Relaxed structures: Sr2AlNbO6

In Sr2AlNbO6, a fraction x of the Sr atoms was replaced by Ba. Every composition used one cell of 10 atoms with 2 of these sites, and the atoms and the lattice relaxed.

Sr2AlNbO6 (Fm-3m), relaxed in OFR2 (VASP):
{"group": "Fm-3m", "cell": {"a": 7.773}, "sites": [["Al", "4a", 0, 0, 0], ["Nb", "4b", 0, 0, 0.5], ["O", "24e", 0, 0, 0.2455], ["Sr", "8c", 0.25, 0.25, 0.25]]}

Sr2AlNbO6 (Fm-3m), relaxed in vdW-DF2 (SIESTA):
{"group": "Fm-3m", "cell": {"a": 7.98}, "sites": [["Al", "4a", 0, 0, 0], ["Nb", "4b", 0, 0, 0.5], ["O", "24e", 0, 0, 0.246], ["Sr", "8c", 0.25, 0.25, 0.25]]}

BaSrAlNbO6 (F-43m), relaxed in OFR2 (VASP):
{"group": "F-43m", "cell": {"a": 7.861}, "sites": [["Al", "4a", 0, 0, 0], ["Ba", "4d", 0.25, 0.25, 0.75], ["Nb", "4b", 0, 0, 0.5], ["O", "24f", 0, 0, 0.2464], ["Sr", "4c", 0.25, 0.25, 0.25]]}

BaSrAlNbO6 (F-43m), relaxed in vdW-DF2 (SIESTA):
{"group": "F-43m", "cell": {"a": 8.091}, "sites": [["Al", "4a", 0, 0, 0], ["Ba", "4d", 0.25, 0.25, 0.75], ["Nb", "4b", 0, 0, 0.5], ["O", "24f", 0, 0, 0.2471], ["Sr", "4c", 0.25, 0.25, 0.25]]}

Ba2AlNbO6 (Fm-3m), relaxed in LDA (GPAW):
{"group": "Fm-3m", "cell": {"a": 7.877}, "sites": [["Al", "4a", 0, 0, 0], ["Ba", "8c", 0.25, 0.25, 0.25], ["Nb", "4b", 0, 0, 0.5], ["O", "24e", 0, 0, 0.248]]}

Ba2AlNbO6 (Fm-3m), relaxed in OFR2 (VASP):
{"group": "Fm-3m", "cell": {"a": 7.941}, "sites": [["Al", "4a", 0, 0, 0], ["Ba", "8c", 0.25, 0.25, 0.25], ["Nb", "4b", 0, 0, 0.5], ["O", "24e", 0, 0, 0.2474]]}
